Relaxed crystal structures

Rb4In2S5 (P-1), relaxed in r2SCAN+rVV10:
{"group": "P-1", "cell": {"a": 7.529, "b": 9.31, "c": 10.845, "alpha": 73, "beta": 70.46, "gamma": 85.87}, "sites": [["Rb", "2i", 0.0059, 0.2891, 0.4136], ["Rb", "2i", 0.0399, 0.6845, 0.0479], ["Rb", "2i", 0.27, 0.9716, 0.1616], ["Rb", "2i", 0.3813, 0.3204, 0.5887], ["In", "2i", 0.3761, 0.9078, 0.6714], ["In", "2i", 0.4698, 0.5041, 0.159], ["S", "2i", 0.2279, 0.0221, 0.8498], ["S", "2i", 0.2397, 0.6102, 0.3197], ["S", "2i", 0.2847, 0.0196, 0.4588], ["S", "2i", 0.3002, 0.6319, 0.7325], ["S", "2i", 0.3251, 0.3407, 0.0694]]}

LiInS2 (I-42d), relaxed in r2SCAN+rVV10:
{"group": "I-42d", "cell": {"a": 5.663, "c": 11.202}, "sites": [["Li", "4a", 0, 0, 0], ["In", "4b", 0, 0, 0.5], ["S", "8d", 0.2423, 0.25, 0.125]]}

Li2TeS3 (P21/c), relaxed in r2SCAN+rVV10:
{"group": "P2_1/c", "cell": {"a": 5.39, "b": 11.446, "c": 7.808, "beta": 91.47}, "sites": [["Li", "4e", 0.2367, 0.0873, 0.3686], ["Li", "4e", 0.2579, 0.7288, 0.3568], ["Te", "4e", 0.2818, 0.0861, 0.8176], ["S", "4e", 0.231, 0.2454, 0.6221], ["S", "4e", 0.2556, 0.574, 0.1278], ["S", "4e", 0.2798, 0.5971, 0.6362]]}
